Relaxed structures from a DFT study of F on O's site in amorphous Ga-Zn oxide (Ga:Zn = 1:1)

They can include metastable forms and reference structures, such as a clean host or a free molecule. Learned potentials proposed many of the starting structures, and made any amorphous part.

A periodic cell (FGa36O89Zn36, charge +1), relaxed in r2SCAN:
162
Lattice="12.65 0 0 0 12.65 0 0 0 12.65" pbc="T T T"
O 5.421 3.408 0.113
O 7.219 10.077 0.119
O 8.944 12.178 0.074
O 10.193 9.318 0.435
O 5.631 0.478 0.462
Ga 6.568 8.382 0.519
Zn 10.808 0.078 0.576
O 11.207 6.587 0.684
Ga 3.953 12.318 0.736
Ga 9.196 3.068 0.843
Ga 3.988 4.272 0.892
O 4.279 10.506 0.94
O 10.7 1.988 1.017
Zn 9.565 7.561 1.029
Zn 7.071 11.857 0.982
O 2.625 3.012 1.104
Ga 6.13 2.111 1.2
Zn 2.55 9.474 1.184
O 1.201 5.877 1.271
Zn 11.73 9.915 1.294
O 0.938 10.635 1.291
O 9.477 4.62 1.705
O 7.876 2.145 1.793
Ga 12.116 5.648 1.969
O 4.041 5.668 2.046
O 11.378 11.86 2.178
O 0.642 1.194 2.265
O 6.179 8.303 2.321
O 3.377 0.3 2.389
Ga 2.403 1.838 2.494
Ga 11.732 2.245 2.482
Ga 2.408 6.423 2.517
Ga 0.551 11.996 2.491
O 2.396 8.255 2.666
O 5.29 2.437 2.843
O 12.342 3.956 2.767
O 9.155 7.221 2.942
O 6.434 11.924 2.868
Zn 5.534 6.588 2.957
Zn 5.261 10.096 3.015
Ga 8.601 5.382 3.103
O 11.701 9.226 3.141
O 6.75 5.083 3.26
Zn 5.071 0.524 3.428
O 8.807 10.085 3.425
Zn 10.447 10.955 3.599
Zn 8.484 1.831 3.65
O 11.856 6.457 3.654
Zn 7.714 8.513 3.819
Zn 0.902 9.275 3.777
Ga 10.676 7.88 3.883
O 10.683 2.212 4.044
Ga 6.056 3.587 4.132
O 1.013 11.263 4.102
O 9.091 0.108 4.161
O 2.247 2.462 4.192
Zn 1.058 3.936 4.238
O 2.035 5.637 4.155
O 3.709 10.304 4.164
Ga 7.698 11.362 4.194
Zn 3.381 8.5 4.609
O 6.456 9.854 4.603
Zn 10.989 4.148 4.729
O 9.25 4.792 4.702
O 4.64 6.988 4.732
O 7.32 2.617 5.052
Zn 0.506 6.512 5.202
O 4.405 0.753 5.265
Ga 10.588 0.788 5.297
O 4.596 3.812 5.259
O 7.567 7.324 5.326
O 1.544 8.268 5.326
O 11.101 11.588 5.347
Zn 3.56 5.465 5.374
Ga 3.524 2.348 5.501
Zn 3.344 11.542 5.521
O 10.55 8.447 5.629
O 12.58 4.467 5.71
Ga 0.306 11.796 5.726
O 7.278 11.924 5.941
O 12.429 1.029 6.028
Zn 8.349 5.731 6.136
Ga 5.96 7.022 6.095
Zn 6.182 9.99 6.453
Zn 5.69 0.194 6.57
O 1.932 12.306 6.609
O 9.548 1.375 6.79
Zn 10.716 10.208 6.765
Zn 7.837 2.763 6.888
O 6.543 5.449 6.949
O 4.664 11.197 7.04
O 2.572 2.523 7.12
O 12.504 6.89 7.142
O 0.124 10.44 7.137
Ga 1.175 1.255 7.24
O 3.085 5.662 7.214
Ga 10.72 7.426 7.165
Zn 0.961 8.578 7.152
Ga 8.448 12.527 7.209
O 5.165 8.188 7.287
O 9.786 5.91 7.375
Zn 0.017 4.94 7.571
O 6.987 1.074 7.795
O 9.433 11.196 7.859
Ga 2.978 4.113 8.223
Zn 3.476 7.318 8.185
O 7.019 9.92 8.192
O 10.357 8.806 8.336
Zn 10.271 2.208 8.443
Ga 0.992 11.241 8.609
O 8.58 3.39 8.659
Zn 5.956 5.345 8.741
O 2.129 8.602 8.654
O 0.46 0.449 8.808
O 11.419 3.779 8.811
Ga 4.309 11.021 8.817
O 1.314 4.308 8.904
Ga 8.706 9.684 8.879
Zn 9.857 4.994 9.008
Ga 6.026 8.509 9.035
O 4.543 4.061 9.146
O 2.632 11.547 9.329
Ga 6.365 0.904 9.525
O 4.972 6.898 9.531
O 7.708 8.015 9.693
O 4.931 12.56 9.667
O 10.437 1.036 9.914
O 4.84 9.664 9.905
Ga 0.095 3.722 10.141
Zn 11.251 9.388 10.118
O 0.328 10.292 10.052
F 7.76 12.576 10.192
Zn 3.178 0.47 10.318
Ga 12.14 0.709 10.425
O 6.287 2.46 10.422
Ga 7.798 3.517 10.383
O 7.139 5.214 10.391
Ga 1.427 8.595 10.422
O 9.509 10.139 10.489
O 9.877 6.054 10.641
O 3.187 2.307 10.74
O 12.317 7.896 10.788
Ga 4.645 3.368 10.895
Ga 8.144 6.709 10.883
O 2.401 7.052 10.936
O 0.332 2.211 11.108
Ga 4.182 6.712 11.185
Zn 9.143 0.837 11.284
O 12.611 5.004 11.42
Ga 11.475 6.451 11.512
O 8.794 2.763 11.712
Zn 4.252 9.679 11.72
O 3.696 4.979 11.803
O 2.275 9.586 11.833
Zn 1.127 11.21 11.909
O 12.122 12.252 11.867
Zn 1.644 5.707 12.036
O 2.554 0.049 12.228
Zn 1.924 2.024 12.19
Ga 8.969 10.348 12.199
O 5.011 7.915 12.29
O 7.936 7.239 12.639

A periodic cell (FGa36O89Zn36, charge +1), relaxed in HSE06:
162
Lattice="12.65 0 0 0 12.65 0 0 0 12.65" pbc="T T T"
O 5.412 3.399 0.113
O 7.23 10.072 0.129
O 8.959 12.17 0.066
O 10.195 9.312 0.434
O 5.634 0.478 0.471
Ga 6.57 8.381 0.519
Zn 10.814 0.078 0.58
O 11.2 6.559 0.676
Ga 3.957 12.322 0.737
Ga 9.189 3.062 0.843
Ga 3.987 4.268 0.888
O 4.273 10.514 0.928
O 10.696 1.991 1.024
Zn 9.567 7.551 1.025
Zn 7.075 11.855 0.981
O 2.626 3.009 1.104
Ga 6.132 2.112 1.198
Zn 2.55 9.487 1.189
O 1.202 5.876 1.276
Zn 11.721 9.912 1.313
O 0.934 10.641 1.295
O 9.439 4.614 1.701
O 7.876 2.129 1.785
O 4.035 5.667 2.036
Ga 12.123 5.656 1.97
O 11.375 11.853 2.179
O 0.637 1.191 2.276
O 6.18 8.296 2.318
O 3.382 0.313 2.381
Ga 2.397 1.837 2.491
Ga 11.731 2.248 2.482
Ga 2.409 6.423 2.517
Ga 0.54 11.994 2.495
O 2.387 8.251 2.661
O 5.306 2.439 2.842
O 12.329 3.961 2.765
O 9.162 7.221 2.942
O 6.439 11.925 2.873
Zn 5.529 6.582 2.958
Zn 5.268 10.097 3.028
Ga 8.596 5.386 3.106
O 11.696 9.228 3.153
O 6.75 5.084 3.269
Zn 5.073 0.533 3.422
O 8.811 10.088 3.443
Zn 8.477 1.815 3.647
O 11.863 6.472 3.644
Zn 10.446 10.965 3.614
Zn 7.712 8.518 3.816
Zn 0.899 9.279 3.781
Ga 10.673 7.881 3.886
O 10.696 2.202 4.047
Ga 6.06 3.586 4.135
O 0.999 11.268 4.104
O 9.095 0.105 4.177
O 2.254 2.474 4.182
Zn 1.057 3.943 4.231
O 2.04 5.639 4.151
O 3.709 10.293 4.166
Ga 7.697 11.359 4.199
Zn 3.368 8.491 4.606
O 6.461 9.861 4.607
Zn 10.986 4.14 4.713
O 9.257 4.811 4.7
O 4.638 6.985 4.737
O 7.33 2.627 5.046
Zn 0.504 6.514 5.198
O 4.413 0.756 5.264
Ga 10.593 0.791 5.307
O 4.596 3.8 5.252
O 7.553 7.332 5.321
O 1.536 8.27 5.329
Zn 3.564 5.458 5.373
O 11.107 11.598 5.359
Ga 3.523 2.342 5.493
Zn 3.352 11.542 5.519
O 10.548 8.444 5.63
O 12.575 4.474 5.698
Ga 0.308 11.803 5.731
O 7.282 11.924 5.942
O 12.43 1.029 6.044
Zn 8.35 5.755 6.132
Ga 5.957 7.019 6.096
Zn 6.183 9.981 6.458
Zn 5.691 0.181 6.573
O 1.935 12.314 6.592
O 9.549 1.368 6.797
Zn 10.72 10.214 6.774
Zn 7.841 2.736 6.889
O 6.542 5.458 6.951
O 4.667 11.189 7.037
O 2.577 2.515 7.112
O 12.494 6.89 7.14
O 0.133 10.45 7.144
Ga 1.184 1.246 7.243
O 3.095 5.656 7.214
Ga 10.718 7.432 7.165
Zn 0.954 8.575 7.157
Ga 8.45 12.52 7.205
O 5.174 8.183 7.292
O 9.772 5.931 7.384
Zn 0.008 4.938 7.56
O 6.992 1.065 7.796
O 9.428 11.194 7.863
Ga 2.979 4.109 8.213
Zn 3.481 7.314 8.192
O 7.031 9.907 8.19
O 10.359 8.81 8.333
Zn 10.266 2.211 8.455
Ga 0.983 11.24 8.624
O 8.58 3.386 8.67
Zn 5.95 5.348 8.743
O 2.116 8.581 8.662
O 0.468 0.448 8.813
O 11.417 3.788 8.81
Ga 4.306 11.023 8.809
O 1.312 4.289 8.881
Ga 8.709 9.681 8.883
Zn 9.85 4.996 9.003
Ga 6.029 8.514 9.037
O 4.534 4.065 9.147
O 2.631 11.544 9.314
Ga 6.359 0.915 9.519
O 4.972 6.904 9.539
O 4.923 12.578 9.623
O 7.704 8.012 9.697
O 10.445 1.037 9.92
O 4.85 9.678 9.899
Ga 0.098 3.729 10.127
Zn 11.251 9.378 10.117
O 0.326 10.287 10.057
F 7.735 12.587 10.208
Zn 3.188 0.465 10.318
Ga 12.146 0.72 10.427
O 6.281 2.469 10.41
Ga 7.794 3.517 10.388
O 7.15 5.213 10.386
Ga 1.424 8.59 10.428
O 9.505 10.123 10.494
O 9.875 6.058 10.639
O 3.193 2.306 10.738
O 12.318 7.891 10.799
Ga 4.639 3.373 10.892
Ga 8.144 6.709 10.883
O 2.41 7.059 10.954
O 0.337 2.223 11.094
Ga 4.187 6.713 11.19
Zn 9.137 0.835 11.275
O 12.621 5.013 11.397
Ga 11.472 6.443 11.507
O 8.781 2.758 11.715
Zn 4.243 9.671 11.713
O 3.709 4.981 11.804
O 2.27 9.583 11.833
Zn 1.131 11.212 11.917
O 12.136 12.27 11.867
Zn 1.642 5.714 12.04
O 2.568 0.051 12.222
Zn 1.93 2.025 12.181
Ga 8.973 10.342 12.202
O 5.02 7.918 12.285
O 7.934 7.242 12.634

A periodic cell (FGa36O89Zn36, charge -1), relaxed in r2SCAN:
162
Lattice="12.65 0 0 0 12.65 0 0 0 12.65" pbc="T T T"
O 8.918 12.165 0.006
O 5.398 3.402 0.149
O 7.899 7.129 0.126
O 7.226 10.058 0.135
O 10.169 9.3 0.374
Zn 10.741 0.11 0.476
O 5.654 0.479 0.504
Ga 6.569 8.364 0.528
O 11.208 6.59 0.699
Ga 9.208 3.09 0.829
Ga 3.975 12.33 0.75
Ga 3.98 4.27 0.916
O 4.301 10.517 0.931
O 10.693 1.981 1.043
Zn 9.565 7.567 1.041
Zn 7.112 11.861 0.996
O 2.603 3.011 1.123
Zn 2.583 9.476 1.147
Ga 6.145 2.124 1.22
Zn 11.702 9.918 1.242
O 1.19 5.866 1.291
O 0.938 10.612 1.254
O 7.892 2.166 1.808
O 9.555 4.585 1.797
Ga 12.092 5.621 1.983
O 4.036 5.67 2.071
O 11.351 11.848 2.086
O 0.632 1.181 2.286
O 6.155 8.314 2.329
O 3.394 0.302 2.407
Ga 0.517 11.978 2.442
Ga 2.396 1.823 2.506
Ga 11.709 2.223 2.513
Ga 2.403 6.432 2.53
O 2.395 8.271 2.646
O 12.344 3.931 2.785
O 5.302 2.421 2.874
O 9.179 7.231 2.947
O 6.455 11.923 2.893
Zn 5.559 6.584 2.996
Zn 5.269 10.102 3.042
Ga 8.606 5.396 3.129
O 11.697 9.233 3.102
O 6.758 5.045 3.199
Zn 5.089 0.518 3.457
O 8.814 10.099 3.465
Zn 10.433 11.016 3.553
Zn 8.504 1.837 3.659
O 11.871 6.462 3.656
Zn 0.901 9.283 3.742
Zn 7.714 8.535 3.798
Ga 10.696 7.89 3.875
O 10.677 2.181 4.092
Ga 6.079 3.583 4.14
O 1.011 11.268 4.056
O 9.083 0.102 4.182
O 2.263 2.464 4.202
O 2.025 5.632 4.161
O 3.722 10.325 4.212
Zn 1.054 3.926 4.253
Ga 7.698 11.371 4.26
Zn 3.37 8.523 4.641
O 6.46 9.858 4.62
O 9.25 4.824 4.737
O 4.606 7.005 4.721
Zn 10.959 4.112 4.752
O 7.349 2.633 5.065
O 7.463 7.194 5.135
Zn 0.507 6.5 5.216
O 4.453 0.769 5.309
O 4.612 3.823 5.267
O 1.517 8.28 5.311
O 11.155 11.594 5.29
Ga 10.548 0.757 5.383
Zn 3.57 5.475 5.375
Ga 3.543 2.353 5.51
O 10.573 8.433 5.63
Zn 3.447 11.549 5.609
O 12.556 4.44 5.716
Ga 0.351 11.816 5.697
O 7.279 11.909 6.022
O 12.439 1.025 6.051
Ga 5.936 7.128 6.103
Zn 8.303 5.752 6.159
Zn 6.27 10.05 6.498
O 1.97 12.33 6.604
Zn 5.735 0.311 6.685
Zn 10.787 10.18 6.688
O 9.528 1.317 6.875
Zn 7.837 2.685 6.936
O 6.508 5.568 6.989
O 2.567 2.54 7.112
O 12.497 6.871 7.135
Zn 0.949 8.577 7.148
O 0.188 10.467 7.123
O 4.779 11.247 7.105
O 2.968 5.687 7.173
Ga 10.717 7.427 7.189
Ga 1.178 1.266 7.261
O 5.009 8.225 7.253
O 9.745 5.937 7.397
Ga 8.36 12.46 7.431
Zn 12.577 4.917 7.577
O 9.534 11.133 7.744
O 7.366 9.09 7.752
O 6.986 1.151 7.892
Ga 2.901 4.152 8.198
Zn 3.457 7.327 8.152
O 10.437 8.784 8.38
Zn 10.182 2.212 8.541
Ga 1.094 11.266 8.598
O 8.561 3.448 8.677
O 2.1 8.591 8.66
O 0.497 0.457 8.834
Zn 5.937 5.332 8.762
Ga 8.741 9.732 8.816
O 11.347 3.805 8.855
O 1.237 4.266 8.883
Ga 4.478 11.165 8.901
F 7.319 11.442 8.895
Ga 6.091 8.445 9.008
Zn 9.773 5.031 9.053
O 4.42 4.198 9.163
O 2.738 11.611 9.321
O 4.96 6.931 9.522
O 5.052 0.032 9.786
Ga 6.713 0.779 9.847
O 5.02 9.727 9.866
O 10.391 0.98 9.957
O 0.395 10.333 10.041
O 7.609 8.233 10.099
Zn 11.292 9.447 10.094
Ga 0.037 3.732 10.161
Zn 3.278 0.543 10.343
O 6.17 2.581 10.335
Ga 12.107 0.701 10.428
Ga 7.732 3.512 10.405
O 7.169 5.27 10.36
Ga 1.45 8.619 10.431
O 9.558 10.247 10.424
O 3.101 2.377 10.743
O 9.876 6.155 10.653
Ga 4.594 3.397 10.865
O 12.341 7.974 10.865
Zn 8.766 0.732 11.022
Ga 8.124 6.741 10.971
O 2.397 7.064 10.955
O 0.263 2.224 11.137
Ga 4.183 6.722 11.181
O 12.608 5.053 11.408
Ga 11.479 6.508 11.523
O 8.816 2.874 11.716
Zn 4.344 9.702 11.671
O 3.69 5.002 11.835
O 2.36 9.623 11.795
Zn 1.175 11.236 11.888
O 12.158 12.255 11.876
Zn 1.648 5.712 12.057
Ga 8.945 10.336 12.122
O 2.581 0.081 12.241
Zn 1.875 2.031 12.199
O 4.998 7.923 12.301

A periodic cell (FGa36O89Zn36, charge -1), relaxed in HSE06:
162
Lattice="12.65 0 0 0 12.65 0 0 0 12.65" pbc="T T T"
O 7.894 7.125 0.127
O 7.233 10.047 0.143
O 5.388 3.395 0.153
O 10.167 9.288 0.371
Zn 10.742 0.112 0.475
O 5.655 0.478 0.515
Ga 6.57 8.359 0.531
O 11.203 6.563 0.693
Ga 3.976 12.334 0.748
Ga 9.203 3.089 0.832
Ga 3.975 4.265 0.912
O 4.291 10.525 0.918
Zn 9.564 7.551 1.039
Zn 7.111 11.855 0.99
O 10.687 1.983 1.053
O 2.6 3.009 1.123
Ga 6.146 2.125 1.218
Zn 2.579 9.489 1.15
O 1.192 5.867 1.295
Zn 11.689 9.914 1.258
O 0.932 10.618 1.256
O 7.89 2.159 1.802
O 9.527 4.578 1.804
Ga 12.102 5.628 1.985
O 4.029 5.667 2.063
O 11.346 11.84 2.083
O 0.625 1.178 2.296
O 6.155 8.31 2.329
O 3.396 0.315 2.397
Ga 0.505 11.976 2.443
Ga 2.387 1.822 2.503
Ga 11.708 2.226 2.513
Ga 2.404 6.433 2.529
O 2.388 8.267 2.642
O 12.335 3.935 2.781
O 5.318 2.423 2.872
O 6.459 11.92 2.898
Zn 5.551 6.58 2.997
O 9.182 7.231 2.951
Ga 8.602 5.399 3.138
O 11.693 9.232 3.108
Zn 5.279 10.102 3.058
O 6.757 5.05 3.216
Zn 5.09 0.524 3.447
O 8.819 10.101 3.485
O 11.875 6.473 3.647
Zn 10.432 11.027 3.566
Zn 8.499 1.827 3.656
Zn 0.897 9.286 3.743
Zn 7.712 8.539 3.801
Ga 10.693 7.89 3.877
O 10.688 2.175 4.094
Ga 6.08 3.583 4.142
O 0.996 11.272 4.053
O 9.088 0.102 4.192
O 2.266 2.472 4.192
Zn 1.052 3.933 4.246
O 2.027 5.634 4.157
O 3.724 10.315 4.216
Ga 7.7 11.37 4.264
Zn 3.358 8.514 4.639
O 6.468 9.865 4.629
Zn 10.955 4.106 4.737
O 9.257 4.845 4.742
O 4.604 7.001 4.728
O 7.359 2.646 5.057
O 7.455 7.208 5.146
Zn 0.503 6.502 5.212
O 4.459 0.772 5.304
O 4.608 3.812 5.258
O 1.51 8.281 5.311
O 11.161 11.605 5.298
Ga 10.552 0.76 5.391
Zn 3.571 5.467 5.373
Ga 3.54 2.346 5.502
O 10.577 8.432 5.628
Zn 3.459 11.549 5.609
O 12.551 4.449 5.704
Ga 0.355 11.826 5.697
O 7.288 11.91 6.023
O 12.438 1.026 6.065
Ga 5.931 7.118 6.108
Zn 8.306 5.777 6.161
Zn 6.282 10.046 6.507
O 1.975 12.343 6.577
Zn 5.737 0.297 6.68
Zn 10.795 10.189 6.693
O 9.53 1.317 6.877
Zn 7.839 2.672 6.934
O 6.506 5.566 6.99
O 2.571 2.534 7.104
O 12.489 6.872 7.132
O 0.203 10.479 7.126
O 4.784 11.241 7.106
O 2.981 5.682 7.175
Ga 10.717 7.435 7.186
Zn 0.945 8.576 7.151
Ga 1.187 1.257 7.26
O 5.024 8.216 7.265
O 9.733 5.965 7.412
Ga 8.361 12.464 7.43
Zn 12.573 4.916 7.566
O 9.534 11.141 7.742
O 7.369 9.098 7.775
O 6.982 1.151 7.882
Ga 2.902 4.146 8.189
Zn 3.466 7.324 8.162
O 10.446 8.798 8.367
Zn 10.178 2.22 8.549
Ga 1.083 11.265 8.613
O 8.56 3.447 8.683
O 2.088 8.57 8.667
O 0.503 0.457 8.833
Zn 5.933 5.331 8.766
Ga 8.751 9.746 8.81
O 11.346 3.817 8.851
O 1.236 4.25 8.862
Ga 4.474 11.161 8.896
F 7.329 11.453 8.893
Ga 6.094 8.447 9.021
Zn 9.766 5.035 9.052
O 4.412 4.195 9.16
O 2.736 11.613 9.298
O 4.961 6.93 9.534
O 5.053 0.029 9.769
Ga 6.706 0.789 9.837
O 5.015 9.73 9.863
O 10.404 0.986 9.957
O 0.392 10.328 10.045
Ga 0.039 3.74 10.146
O 7.598 8.215 10.11
Zn 11.291 9.434 10.092
Zn 3.289 0.538 10.341
O 6.163 2.588 10.335
Ga 12.114 0.714 10.427
Ga 7.731 3.503 10.409
O 7.178 5.26 10.356
Ga 1.446 8.612 10.436
O 9.551 10.225 10.426
O 3.108 2.373 10.741
O 9.872 6.157 10.656
Ga 4.589 3.4 10.86
O 12.34 7.966 10.87
Zn 8.773 0.721 11.012
Ga 8.118 6.731 10.976
O 2.406 7.07 10.973
O 0.27 2.238 11.12
Ga 4.186 6.722 11.188
O 12.617 5.061 11.386
Ga 11.474 6.5 11.519
O 8.813 2.885 11.722
Zn 4.333 9.693 11.669
O 3.699 5.001 11.835
O 2.351 9.619 11.793
Zn 1.175 11.238 11.894
O 12.168 12.274 11.872
Zn 1.645 5.718 12.059
Ga 8.945 10.324 12.124
O 2.591 0.082 12.234
Zn 1.882 2.031 12.189
O 5.003 7.921 12.302
O 8.925 12.151 12.646
